Relaxed structures: Fm-3m PbTe(111) on R-3c Al2O3(0001)

2 cells of PbTe(111) on 2 of Al2O3(0001), with [10-1] along [1-210]; the film is strained by +3.2% and +3.2% in the plane and −4.1% along its normal. The learned potential PET-MAD placed the film on the substrate, for up to three pairs of terminations. DFT then relaxed up to 6 Å on each side of the interface, with the rest of the substrate held and the rest of the film rigid, and the same atoms of each slab alone.

The interface (32 Al, 48 O, 12 Pb and 12 Te atoms), relaxed in r2SCAN+rVV10:
104
Lattice="4.7491 0 0 0 8.2256 0 0 0 51.2" pbc="T T F"
Al 0.001 2.742 6.555
Al 2.375 6.855 6.555
O 3.249 0.062 6.748
O 0.804 1.268 6.748
O 3.071 2.781 6.747
O 0.875 4.175 6.748
O 3.178 5.381 6.748
O 0.697 6.894 6.747
Al 2.375 1.37 7.631
Al 0 5.483 7.631
Al 0 0 7.894
Al 2.375 4.112 7.894
O 1.637 0.089 8.895
O 3.853 1.371 8.896
O 1.634 2.649 8.894
O 4.012 4.202 8.895
O 1.478 5.484 8.896
O 4.009 6.762 8.894
Al 0 2.741 9.769
Al 2.375 6.854 9.769
Al 2.374 1.371 10.226
Al 0 5.484 10.226
O 0.727 1.482 11.072
O 3.295 2.742 11.072
O 0.727 4.001 11.072
O 3.102 5.595 11.072
O 0.92 6.855 11.072
O 3.102 8.114 11.072
Al 0 0 11.91
Al 2.375 4.113 11.91
Al 0 2.742 12.393
Al 2.375 6.855 12.393
O 1.454 0 13.231
O 4.022 1.26 13.231
O 1.647 2.853 13.231
O 3.829 4.113 13.231
O 1.647 5.372 13.231
O 4.022 6.966 13.231
Al 2.375 1.371 14.069
Al 0 5.484 14.069
Al 0 0 14.551
Al 2.375 4.113 14.551
O 3.102 0.111 15.389
O 0.92 1.371 15.389
O 3.102 2.631 15.389
O 0.727 4.224 15.389
O 3.295 5.484 15.389
O 0.727 6.743 15.389
Al 0 2.742 16.227
Al 2.375 6.855 16.227
Al 2.375 1.371 16.71
Al 0 5.484 16.71
O 4.022 1.482 17.548
O 1.454 2.742 17.548
O 4.022 4.001 17.548
O 1.647 5.595 17.548
O 3.829 6.855 17.548
O 1.647 8.114 17.548
Al 4.748 0.006 18.377
Al 2.375 4.107 18.389
Al 0 2.739 18.872
Al 2.375 6.858 18.863
O 0.742 1.269 19.698
O 3.108 2.849 19.729
O 0.911 4.133 19.721
O 3.114 5.38 19.741
O 0.725 6.937 19.71
O 3.276 8.219 19.717
Al 0.009 5.477 20.632
Al 2.363 1.384 20.719
Al 4.742 0.004 20.951
Al 2.384 4.106 21.007
O 1.539 0.121 21.837
O 3.855 1.278 21.844
O 1.651 2.721 21.863
O 4.002 4.162 21.91
O 1.539 5.483 21.914
O 4.047 6.779 21.877
Al 2.386 6.97 22.33
Al 0.011 2.622 22.372
Pb 0.018 5.42 23.883
Te 0.024 2.553 25.116
Te 2.393 7.075 25.112
Pb 2.398 3.974 26.806
Pb 0.021 8.204 26.987
Te 2.394 1.379 28.722
Te 0.023 5.437 28.689
Pb 0.021 2.709 30.509
Pb 2.396 6.822 30.509
Te 2.396 4.08 32.31
Te 0.021 8.193 32.31
Pb 2.396 1.338 34.112
Pb 0.021 5.451 34.112
Te 0.021 2.709 35.913
Te 2.396 6.822 35.913
Pb 2.396 4.08 37.714
Pb 0.021 8.193 37.714
Te 2.396 1.338 39.516
Te 0.021 5.451 39.516
Pb 2.394 6.884 41.194
Pb 0.029 2.779 41.488
Te 0.023 0.053 43.225
Te 2.4 3.987 43.193
Pb 2.393 1.424 44.65

The strained slab of Fm-3m PbTe(111) alone (12 Pb and 12 Te atoms), relaxed in r2SCAN+rVV10:
24
Lattice="4.7491 0 0 0 8.2256 0 0 0 34.56" pbc="T T F"
Pb 0.022 5.362 6.833
Te 2.396 6.778 8.203
Te 0.023 2.787 8.255
Pb 2.398 4.028 9.94
Pb 0.023 8.153 10.2
Te 2.397 1.32 11.86
Te 0.023 5.513 11.895
Pb 0.023 2.715 13.687
Pb 2.397 6.828 13.687
Te 2.397 4.086 15.488
Te 0.023 8.199 15.488
Pb 2.397 1.344 17.29
Pb 0.023 5.457 17.29
Te 0.023 2.715 19.091
Te 2.397 6.828 19.091
Pb 2.397 4.086 20.892
Pb 0.023 8.199 20.892
Te 2.397 1.344 22.694
Te 0.023 5.457 22.694
Pb 2.395 6.891 24.372
Pb 0.031 2.786 24.666
Te 0.024 0.059 26.403
Te 2.401 3.994 26.371
Pb 2.394 1.43 27.828
